Relaxed structures from a DFT study of Ru at the Σ11 (332)[1-10] symmetric tilt grain boundary in bcc Mo

They can include metastable forms and reference structures, such as a clean host or a free molecule. Learned potentials proposed many of the starting structures, and made any amorphous part.

A periodic cell (Mo151Ru), relaxed in r2SCAN with the first 24 atoms held:
152
Lattice="8.9117 5.225 0 -8.9117 5.225 0 0 0 25.9668" pbc="T T T"
Mo 0 1.098 0.653
Mo -4.456 6.323 0.653
Mo 0 6.323 0.653
Mo 4.456 6.323 0.653
Mo -6.684 4.911 0.96
Mo -2.228 4.911 0.96
Mo 2.228 4.911 0.96
Mo 6.684 4.911 0.96
Mo -4.456 3.46 1.868
Mo 0 3.46 1.868
Mo 4.456 3.46 1.868
Mo 0 8.685 1.868
Mo 0 0.848 24.099
Mo -4.456 6.073 24.099
Mo 0 6.073 24.099
Mo 4.456 6.073 24.099
Mo -2.228 2.299 25.007
Mo 2.228 2.299 25.007
Mo -2.228 7.524 25.007
Mo 2.228 7.524 25.007
Mo -4.456 3.711 25.314
Mo 0 3.711 25.314
Mo 4.456 3.711 25.314
Mo 0 8.936 25.314
Mo -2.228 2.03 2.457
Mo 2.227 2.031 2.455
Mo -2.228 7.256 2.455
Mo 2.228 7.255 2.456
Mo 0.001 0.587 3.149
Mo -4.455 5.811 3.149
Mo 0.001 5.812 3.149
Mo 4.457 5.811 3.15
Mo -6.684 4.403 3.786
Mo -2.227 4.403 3.787
Mo 2.227 4.404 3.788
Mo 6.687 4.404 3.788
Mo -4.455 2.973 4.495
Mo 0.001 2.972 4.495
Mo 4.457 2.972 4.491
Mo 0.001 8.197 4.495
Mo -2.223 1.548 5.143
Mo 2.231 1.548 5.141
Mo -2.224 6.774 5.14
Mo 2.23 6.773 5.143
Mo 0.008 0.121 5.827
Mo -4.454 5.343 5.824
Mo -0.004 5.347 5.827
Mo 4.458 5.348 5.821
Mo -6.678 3.918 6.495
Mo -2.227 3.919 6.494
Mo 2.232 3.915 6.498
Mo -2.225 9.14 6.497
Mo -4.45 7.726 7.134
Mo 0.009 2.492 7.167
Mo 0.002 7.717 7.166
Mo 4.461 7.703 7.163
Mo 2.231 6.284 7.846
Mo 6.687 6.285 7.846
Mo -6.663 6.294 7.858
Mo -2.242 6.295 7.858
Mo 4.462 4.838 8.495
Mo -4.449 4.862 8.485
Mo -0.002 4.867 8.492
Mo 0.013 10.091 8.492
Mo -2.221 3.434 9.197
Mo 2.234 3.432 9.2
Mo -2.219 8.658 9.199
Mo 2.235 8.659 9.198
Mo 0.011 2.023 9.835
Ru -4.453 7.244 9.805
Mo 0.001 7.248 9.834
Mo 4.461 7.248 9.835
Mo -6.692 5.805 10.534
Mo -2.206 5.806 10.534
Mo 2.24 5.798 10.524
Mo 6.685 5.798 10.524
Mo -4.448 4.39 11.089
Mo 0.016 4.373 11.118
Mo 4.464 4.376 11.124
Mo 0 9.598 11.118
Mo -2.221 2.936 12.009
Mo 2.234 2.911 12.017
Mo -2.224 8.137 12.013
Mo 2.229 8.161 12.012
Mo 0 1.512 12.334
Mo -4.45 6.712 12.313
Mo 0.008 6.737 12.333
Mo 4.461 6.755 12.327
Mo -4.458 4.133 13.615
Mo 0.003 4.12 13.636
Mo 4.455 4.136 13.621
Mo -0.005 9.346 13.636
Mo -6.685 5.541 13.939
Mo -2.227 5.539 13.938
Mo 2.227 5.541 13.945
Mo 6.684 5.541 13.944
Mo -4.459 6.995 14.831
Mo 4.453 6.99 14.847
Mo -0.001 1.761 14.853
Mo -0.004 6.987 14.852
Mo -2.232 3.195 15.432
Mo 2.228 3.196 15.433
Mo -2.231 8.421 15.432
Mo 2.229 8.42 15.433
Mo -4.457 4.638 16.123
Mo -0.001 4.638 16.132
Mo 4.455 4.638 16.128
Mo -0.001 9.863 16.133
Mo -6.684 6.047 16.764
Mo -2.233 6.047 16.763
Mo 2.226 6.048 16.765
Mo 6.681 6.048 16.765
Mo 0 2.254 17.475
Mo -4.456 7.477 17.468
Mo -0.001 7.478 17.474
Mo 4.456 7.478 17.473
Mo -2.231 3.677 18.122
Mo 2.227 3.676 18.122
Mo -2.231 8.901 18.122
Mo 2.227 8.902 18.122
Mo -4.457 5.105 18.798
Mo -0.001 5.105 18.799
Mo 4.455 5.104 18.799
Mo 0 10.33 18.8
Mo 2.227 1.306 19.472
Mo -2.23 6.531 19.472
Mo 2.227 6.531 19.473
Mo 6.682 6.531 19.473
Mo -4.457 2.732 20.146
Mo -0.002 2.732 20.145
Mo 4.454 2.732 20.145
Mo -0.001 7.957 20.146
Mo -6.684 4.161 20.823
Mo -2.228 4.161 20.823
Mo 2.228 4.16 20.823
Mo 6.683 4.161 20.822
Mo -0.002 0.359 21.472
Mo -4.458 5.584 21.471
Mo -0.002 5.584 21.472
Mo 4.454 5.584 21.472
Mo -2.228 1.79 22.18
Mo 2.228 1.79 22.181
Mo -2.228 7.015 22.181
Mo 2.228 7.015 22.18
Mo -4.457 3.199 22.817
Mo -0.001 3.198 22.817
Mo 4.455 3.199 22.817
Mo -0.001 8.423 22.817
Mo -6.685 4.645 23.512
Mo -2.229 4.645 23.512
Mo 2.227 4.645 23.512
Mo 6.683 4.645 23.512

A slab (Mo151Ru), relaxed in r2SCAN with the first 24 atoms held:
152
Lattice="8.9117 5.225 0 -8.9117 5.225 0 0 0 37.54" pbc="T T F"
Mo -0.002 0.821 16.909
Mo -4.458 6.046 16.909
Mo -0.002 6.046 16.909
Mo 4.454 6.046 16.909
Mo -2.23 2.281 17.808
Mo 2.226 2.281 17.808
Mo -2.23 7.506 17.808
Mo 2.226 7.506 17.808
Mo -4.458 3.699 18.123
Mo -0.002 3.699 18.123
Mo 4.454 3.699 18.123
Mo -0.002 8.924 18.123
Mo -0.002 1.111 19.419
Mo -4.458 6.336 19.419
Mo -0.002 6.336 19.419
Mo 4.454 6.336 19.419
Mo -6.686 4.928 19.713
Mo -2.23 4.928 19.713
Mo 2.226 4.928 19.713
Mo 6.682 4.928 19.713
Mo -4.458 3.476 20.641
Mo -0.002 3.476 20.641
Mo 4.454 3.476 20.641
Mo -0.002 8.701 20.641
Mo -4.458 4.198 6.487
Mo -0.002 4.198 6.487
Mo 4.454 4.198 6.487
Mo -0.002 9.423 6.487
Mo -6.687 5.54 7.046
Mo -2.231 5.54 7.046
Mo 2.225 5.54 7.046
Mo 6.681 5.54 7.046
Mo -0.002 1.806 7.62
Mo -4.458 7.031 7.62
Mo -0.002 7.031 7.62
Mo 4.454 7.031 7.62
Mo -2.228 3.154 8.18
Mo 2.228 3.154 8.18
Mo -2.228 8.379 8.18
Mo 2.228 8.379 8.18
Mo -4.457 4.621 8.909
Mo -0.001 4.621 8.91
Mo 4.455 4.621 8.909
Mo -0.001 9.846 8.91
Mo -6.685 6.009 9.569
Mo -2.229 6.01 9.569
Mo 2.227 6.01 9.569
Mo 6.682 6.01 9.569
Mo 0 2.243 10.251
Mo -4.456 7.468 10.251
Mo 0 7.468 10.251
Mo 4.455 7.468 10.251
Mo -2.231 3.654 10.927
Mo 2.225 3.654 10.927
Mo -2.231 8.878 10.927
Mo 2.225 8.879 10.927
Mo -4.457 5.083 11.63
Mo -0.001 5.083 11.63
Mo 4.455 5.083 11.63
Mo -0.001 10.308 11.63
Mo -6.686 6.515 12.287
Mo -2.231 6.515 12.287
Mo 2.225 6.515 12.287
Mo 6.681 6.515 12.287
Mo -4.459 2.719 12.956
Mo -0.003 2.719 12.956
Mo 4.453 2.719 12.956
Mo -0.003 7.944 12.956
Mo -6.686 4.138 13.64
Mo -2.23 4.138 13.64
Mo 2.226 4.138 13.64
Mo 6.682 4.138 13.64
Mo -0.003 0.335 14.276
Mo -4.459 5.56 14.275
Mo -0.003 5.56 14.276
Mo 4.453 5.56 14.275
Mo -2.23 1.765 14.979
Mo 2.225 1.765 14.979
Mo -2.23 6.99 14.979
Mo 2.226 6.99 14.979
Mo -4.459 3.173 15.619
Mo -0.003 3.173 15.62
Mo 4.453 3.173 15.62
Mo -0.003 8.398 15.62
Mo -6.687 4.621 16.31
Mo -2.231 4.621 16.31
Mo 2.225 4.621 16.31
Mo 6.681 4.621 16.31
Mo -2.231 2.046 21.228
Mo 2.226 2.044 21.228
Mo -2.232 7.27 21.228
Mo 2.225 7.271 21.228
Mo -0.004 0.598 21.921
Mo -4.459 5.823 21.92
Mo -0.004 5.824 21.921
Mo 4.452 5.823 21.921
Mo -6.686 4.416 22.562
Mo -2.231 4.416 22.562
Mo 2.225 4.416 22.559
Mo 6.682 4.416 22.559
Mo -4.459 2.986 23.266
Mo -0.004 2.985 23.266
Mo 4.452 2.986 23.266
Mo -0.003 8.211 23.266
Mo -2.231 1.564 23.899
Mo 2.226 1.564 23.899
Mo -2.231 6.789 23.899
Mo 2.226 6.789 23.899
Mo -0.003 0.144 24.582
Mo -4.459 5.369 24.583
Mo -0.003 5.369 24.583
Mo 4.453 5.367 24.582
Mo -6.686 3.94 25.254
Mo -2.232 3.94 25.254
Mo 2.222 3.941 25.253
Mo 6.683 3.94 25.253
Mo -0.003 2.508 25.911
Mo -4.458 7.734 25.908
Mo 0 7.734 25.91
Mo 4.454 7.737 25.91
Mo -6.689 6.302 26.61
Mo -2.228 6.302 26.611
Mo 2.226 6.299 26.613
Mo 6.68 6.299 26.613
Mo -4.456 4.896 27.304
Mo -0.003 4.894 27.289
Mo 4.455 4.893 27.286
Mo 0.001 10.119 27.289
Mo -2.236 3.441 27.973
Mo 2.222 3.425 27.979
Mo -2.224 8.651 27.978
Mo 2.232 8.665 27.973
Mo -0.002 2.044 28.625
Mo -4.457 7.273 28.601
Mo 0 7.269 28.625
Mo 4.455 7.265 28.624
Mo -6.682 5.805 29.36
Mo -2.229 5.804 29.36
Mo 2.231 5.791 29.356
Mo 6.679 5.791 29.357
Mo -0.002 4.456 29.921
Mo 4.454 4.457 29.911
Mo -0.002 9.681 29.92
Mo -4.458 4.458 29.96
Mo -2.244 2.965 30.481
Mo 2.193 2.953 30.511
Mo -2.2 8.175 30.512
Mo 2.238 8.191 30.481
Ru -4.458 6.913 30.984
Mo -0.007 1.641 31.055
Mo 4.453 6.832 31.052
Mo 0.001 6.867 31.055

A slab (Mo151Ru), relaxed in r2SCAN with the first 24 atoms held:
152
Lattice="8.9117 5.225 0 -8.9117 5.225 0 0 0 37.54" pbc="T T F"
Mo -0.002 0.821 16.909
Mo -4.458 6.046 16.909
Mo -0.002 6.046 16.909
Mo 4.454 6.046 16.909
Mo -2.23 2.281 17.808
Mo 2.226 2.281 17.808
Mo -2.23 7.506 17.808
Mo 2.226 7.506 17.808
Mo -4.458 3.699 18.123
Mo -0.002 3.699 18.123
Mo 4.454 3.699 18.123
Mo -0.002 8.924 18.123
Mo -0.002 1.111 19.419
Mo -4.458 6.336 19.419
Mo -0.002 6.336 19.419
Mo 4.454 6.336 19.419
Mo -6.686 4.928 19.713
Mo -2.23 4.928 19.713
Mo 2.226 4.928 19.713
Mo 6.682 4.928 19.713
Mo -4.458 3.476 20.641
Mo -0.002 3.476 20.641
Mo 4.454 3.476 20.641
Mo -0.002 8.701 20.641
Mo -4.458 4.197 6.487
Mo -0.002 4.197 6.487
Mo 4.454 4.197 6.487
Mo -0.002 9.422 6.487
Mo -6.687 5.538 7.046
Mo -2.231 5.538 7.046
Mo 2.225 5.538 7.046
Mo 6.681 5.538 7.046
Mo -0.002 1.805 7.62
Mo -4.458 7.03 7.62
Mo -0.002 7.03 7.62
Mo 4.454 7.03 7.62
Mo -2.228 3.152 8.18
Mo 2.228 3.152 8.18
Mo -2.228 8.377 8.18
Mo 2.228 8.377 8.18
Mo -4.457 4.62 8.909
Mo -0.001 4.62 8.909
Mo 4.455 4.62 8.91
Mo -0.001 9.845 8.91
Mo -6.685 6.008 9.569
Mo -2.229 6.008 9.569
Mo 2.226 6.008 9.569
Mo 6.682 6.008 9.569
Mo 0 2.242 10.251
Mo -4.456 7.467 10.251
Mo 0 7.467 10.251
Mo 4.456 7.467 10.251
Mo -2.231 3.652 10.927
Mo 2.225 3.652 10.927
Mo -2.231 8.877 10.927
Mo 2.225 8.877 10.927
Mo -4.457 5.083 11.63
Mo -0.001 5.082 11.63
Mo 4.455 5.082 11.63
Mo -0.001 10.307 11.63
Mo -6.686 6.514 12.287
Mo -2.23 6.514 12.287
Mo 2.225 6.514 12.287
Mo 6.681 6.514 12.287
Mo -4.459 2.719 12.956
Mo -0.003 2.719 12.956
Mo 4.453 2.719 12.956
Mo -0.003 7.944 12.956
Mo -6.686 4.138 13.64
Mo -2.23 4.138 13.64
Mo 2.226 4.138 13.64
Mo 6.682 4.138 13.64
Mo -0.003 0.334 14.276
Mo -4.459 5.559 14.275
Mo -0.003 5.559 14.275
Mo 4.453 5.559 14.276
Mo -2.23 1.765 14.979
Mo 2.225 1.765 14.979
Mo -2.23 6.99 14.979
Mo 2.225 6.99 14.979
Mo -4.459 3.173 15.619
Mo -0.003 3.173 15.619
Mo 4.453 3.173 15.62
Mo -0.003 8.398 15.62
Mo -6.687 4.621 16.31
Mo -2.231 4.621 16.31
Mo 2.225 4.621 16.31
Mo 6.681 4.621 16.311
Mo -2.231 2.046 21.228
Mo 2.224 2.046 21.228
Mo -2.231 7.271 21.226
Mo 2.225 7.271 21.228
Mo -0.004 0.599 21.92
Mo -4.458 5.824 21.921
Mo -0.004 5.824 21.921
Mo 4.453 5.824 21.92
Mo -6.686 4.417 22.562
Mo -2.231 4.416 22.562
Mo 2.225 4.417 22.562
Mo 6.681 4.416 22.561
Mo -4.459 2.987 23.267
Mo -0.002 2.987 23.267
Mo 4.452 2.986 23.266
Mo -0.002 8.212 23.266
Mo -2.23 1.566 23.899
Mo 2.225 1.565 23.896
Mo -2.23 6.791 23.898
Mo 2.226 6.79 23.897
Mo 0 0.147 24.584
Mo -4.459 5.369 24.586
Mo -0.004 5.369 24.586
Mo 4.45 5.373 24.585
Mo 6.682 3.946 25.25
Mo -6.686 3.944 25.258
Mo -2.231 3.945 25.256
Mo 2.225 3.944 25.258
Mo 0 2.507 25.914
Mo -4.463 7.731 25.906
Mo 0.003 7.731 25.906
Mo 4.452 7.733 25.914
Mo -6.682 6.307 26.615
Mo -2.232 6.308 26.62
Mo 2.219 6.307 26.615
Mo 6.68 6.314 26.613
Mo -4.454 4.892 27.3
Mo -0.004 4.892 27.299
Mo 4.456 4.892 27.302
Mo -0.001 10.117 27.303
Mo -2.231 8.688 27.91
Mo -2.23 3.418 27.97
Mo 2.228 3.44 27.974
Mo 2.224 8.665 27.974
Mo 0.001 2.04 28.634
Mo -4.452 7.273 28.623
Mo -0.009 7.273 28.623
Mo 4.451 7.265 28.634
Mo -6.663 5.811 29.36
Mo -2.228 5.757 29.374
Mo 2.206 5.81 29.358
Mo 6.683 5.752 29.357
Mo -4.462 4.472 29.942
Mo 0.002 4.472 29.941
Mo 4.446 4.482 29.948
Mo 0.005 9.706 29.947
Ru -2.233 8.132 30.356
Mo -2.231 2.944 30.482
Mo 2.246 2.955 30.491
Mo 2.202 8.18 30.491
Mo 0.001 1.62 31.059
Mo 4.449 6.845 31.058
Mo -4.446 6.891 31.056
Mo -0.015 6.89 31.054

A slab (Mo151Ru), relaxed in r2SCAN with the first 24 atoms held:
152
Lattice="8.9117 5.225 0 -8.9117 5.225 0 0 0 37.54" pbc="T T F"
Mo -0.002 0.821 16.909
Mo -4.458 6.046 16.909
Mo -0.002 6.046 16.909
Mo 4.454 6.046 16.909
Mo -2.23 2.281 17.808
Mo 2.226 2.281 17.808
Mo -2.23 7.506 17.808
Mo 2.226 7.506 17.808
Mo -4.458 3.699 18.123
Mo -0.002 3.699 18.123
Mo 4.454 3.699 18.123
Mo -0.002 8.924 18.123
Mo -0.002 1.111 19.419
Mo -4.458 6.336 19.419
Mo -0.002 6.336 19.419
Mo 4.454 6.336 19.419
Mo -6.686 4.928 19.713
Mo -2.23 4.928 19.713
Mo 2.226 4.928 19.713
Mo 6.682 4.928 19.713
Mo -4.458 3.476 20.641
Mo -0.002 3.476 20.641
Mo 4.454 3.476 20.641
Mo -0.002 8.701 20.641
Mo -4.458 4.198 6.487
Mo -0.002 4.198 6.487
Mo 4.454 4.198 6.487
Mo -0.002 9.423 6.487
Mo -6.687 5.539 7.046
Mo -2.231 5.539 7.046
Mo 2.225 5.539 7.046
Mo 6.681 5.539 7.046
Mo -0.002 1.806 7.62
Mo -4.458 7.031 7.62
Mo -0.002 7.031 7.62
Mo 4.454 7.031 7.62
Mo -2.228 3.153 8.18
Mo 2.228 3.153 8.18
Mo -2.228 8.378 8.18
Mo 2.228 8.378 8.18
Mo -4.457 4.62 8.91
Mo -0.001 4.62 8.91
Mo 4.455 4.62 8.91
Mo -0.001 9.845 8.91
Mo -6.685 6.009 9.569
Mo -2.229 6.009 9.569
Mo 2.226 6.009 9.569
Mo 6.682 6.009 9.569
Mo 0 2.243 10.252
Mo -4.456 7.468 10.252
Mo 0 7.468 10.252
Mo 4.456 7.468 10.252
Mo -2.231 3.653 10.927
Mo 2.225 3.653 10.927
Mo -2.231 8.878 10.927
Mo 2.225 8.878 10.927
Mo -4.457 5.083 11.63
Mo -0.001 5.083 11.63
Mo 4.455 5.083 11.63
Mo -0.001 10.308 11.63
Mo -6.686 6.515 12.287
Mo -2.231 6.515 12.287
Mo 2.225 6.515 12.287
Mo 6.681 6.515 12.287
Mo -4.459 2.719 12.956
Mo -0.003 2.719 12.956
Mo 4.453 2.719 12.956
Mo -0.003 7.944 12.956
Mo -6.686 4.138 13.64
Mo -2.23 4.138 13.64
Mo 2.226 4.138 13.64
Mo 6.682 4.138 13.64
Mo -0.003 0.335 14.276
Mo -4.459 5.56 14.276
Mo -0.003 5.56 14.276
Mo 4.453 5.56 14.276
Mo -2.23 1.765 14.979
Mo 2.225 1.765 14.979
Mo -2.23 6.99 14.979
Mo 2.225 6.99 14.979
Mo -4.459 3.173 15.62
Mo -0.003 3.173 15.62
Mo 4.453 3.173 15.62
Mo -0.003 8.398 15.62
Mo -6.687 4.621 16.31
Mo -2.231 4.621 16.31
Mo 2.225 4.621 16.31
Mo 6.681 4.621 16.31
Mo -2.23 2.047 21.227
Mo 2.225 2.045 21.227
Mo -2.231 7.271 21.228
Mo 2.224 7.271 21.227
Mo -0.004 0.599 21.922
Mo -4.459 5.824 21.92
Mo -0.003 5.823 21.922
Mo 4.453 5.824 21.92
Mo -6.687 4.415 22.563
Mo -2.23 4.415 22.563
Mo 2.226 4.416 22.559
Mo 6.681 4.416 22.56
Mo -4.459 2.986 23.265
Mo -0.004 2.985 23.265
Mo 4.453 2.984 23.265
Mo -0.002 8.21 23.265
Mo -2.228 1.564 23.901
Mo 2.225 1.562 23.899
Mo -2.23 6.788 23.899
Mo 2.224 6.789 23.9
Mo -0.004 0.144 24.585
Mo -4.458 5.37 24.586
Mo -0.002 5.369 24.585
Mo 4.453 5.373 24.578
Mo 2.222 3.938 25.25
Mo -6.688 3.937 25.255
Mo -2.228 3.936 25.255
Mo 6.685 3.938 25.25
Mo 0.001 2.512 25.916
Mo -4.457 7.739 25.911
Mo -0.004 7.736 25.915
Mo 4.454 7.737 25.908
Mo -6.685 6.299 26.613
Mo -2.233 6.299 26.613
Mo 2.228 6.298 26.624
Mo 6.679 6.297 26.625
Mo 4.454 4.886 27.242
Mo -4.456 4.879 27.284
Mo 0.002 4.896 27.295
Mo -0.002 10.121 27.295
Mo -2.233 3.432 27.977
Mo 2.236 3.441 27.975
Mo -2.24 8.665 27.975
Mo 2.23 8.657 27.975
Mo 0.01 2.054 28.633
Mo -4.457 7.242 28.612
Mo -0.011 7.279 28.632
Mo 4.456 7.251 28.622
Mo -6.679 5.809 29.363
Mo -2.232 5.81 29.363
Mo 2.207 5.806 29.381
Mo 6.709 5.807 29.381
Ru 4.456 4.488 29.844
Mo -4.458 4.452 29.933
Mo -0.003 4.467 29.927
Mo 0.001 9.691 29.926
Mo -2.248 2.967 30.499
Mo 2.239 2.978 30.477
Mo -2.244 8.202 30.475
Mo 2.244 8.192 30.499
Mo 4.451 6.826 31.029
Mo -4.458 6.867 31.033
Mo 0.015 1.644 31.056
Mo -0.013 6.869 31.055
